Relaxed point defects in Ba14Na13Hg7As14S14KRa7 (P3)

Each is one defect in a periodic cell, named by the atoms that it adds and removes. Nearby atoms may have rearranged, and its site needn't be the most stable one. Unless it was free, the lattice is the bulk crystal's, which may come from another functional.

One S vacancy (As14Ba14Hg7KNa13Ra7S13), relaxed in r2SCAN:
69
Lattice="6.4309 11.1386 0 0 -22.2773 0 -6.4309 -11.1386 -15.9192" pbc="T T T"
Hg -3.061 -22.896 -15.704
Hg -3.668 -18.022 -15.682
Hg 0.03 -14.965 -15.67
Hg -4.372 -13.52 -15.664
Hg -1.93 -5.365 -15.676
Hg -5.294 -29.937 -15.571
Hg -0.914 -10.088 -15.636
Ba 0.097 -22.053 -14.85
Na -3.685 -25.533 -13.977
Na -4.608 -20.661 -13.968
Na -5.555 -15.932 -13.989
Na -0.927 -17.479 -13.885
Na -1.795 -12.724 -13.927
Na -2.746 -7.949 -13.913
As -2.702 -22.792 -13.233
As -3.683 -18.039 -13.184
As -4.582 -13.227 -13.181
As -1.829 -5.307 -13.165
As 0.914 -19.621 -13.056
As -0.016 -14.824 -13.143
As -0.915 -10.09 -13.129
Ba -2.779 -15.52 -11.329
Ba 1.084 -12.203 -11.341
Ba -3.784 -10.485 -11.294
Ba -0.018 -7.427 -11.28
Ba -0.894 -2.659 -11.299
Ba -1.818 -20.151 -11.245
Ba 1.804 -16.93 -11.229
S -3.587 -25.42 -9.611
S -0.97 -17.554 -9.588
S 1.824 -9.565 -9.567
S 0.928 -4.771 -9.566
S -2.745 -7.961 -9.532
S 0.002 -0.029 -9.519
Ra -2.807 -22.826 -7.708
Ra 0.908 -19.599 -7.71
Ra 2.785 -6.86 -7.7
Ra -1.886 -5.306 -7.71
K 0.098 -14.989 -7.626
Ra -0.865 -9.981 -7.649
Ra 1.725 -2.182 -7.641
S -1.863 -20.138 -5.866
S -0.011 -7.437 -5.867
S -0.942 -2.69 -5.864
S 2.8 0.488 -5.918
S 1.888 -17.059 -5.8
S 0.917 -12.13 -5.845
S 3.587 -4.252 -5.828
Ba -0.898 -17.509 -4.168
Ba 2.701 -14.344 -4.199
Ba 4.634 -1.645 -4.215
Ra 0.008 -22.258 -4.134
Ba 1.811 -9.544 -4.128
Ba 0.9 -4.815 -4.122
Ba 3.648 3.156 -4.09
As -0.01 -14.863 -2.276
As 2.727 -6.899 -2.256
As 4.595 5.812 -2.268
As 3.651 -11.697 -2.234
As -0.888 -10.082 -2.221
As 1.841 -2.148 -2.199
As 0.901 -19.726 -2.083
Na 1.857 -16.901 -1.665
Na 0.828 -12.253 -1.5
Na 4.535 -8.966 -1.514
Na 3.73 -4.303 -1.54
Na 2.856 0.507 -1.496
Na 5.481 8.404 -1.469
Na -0.017 -7.426 -1.41
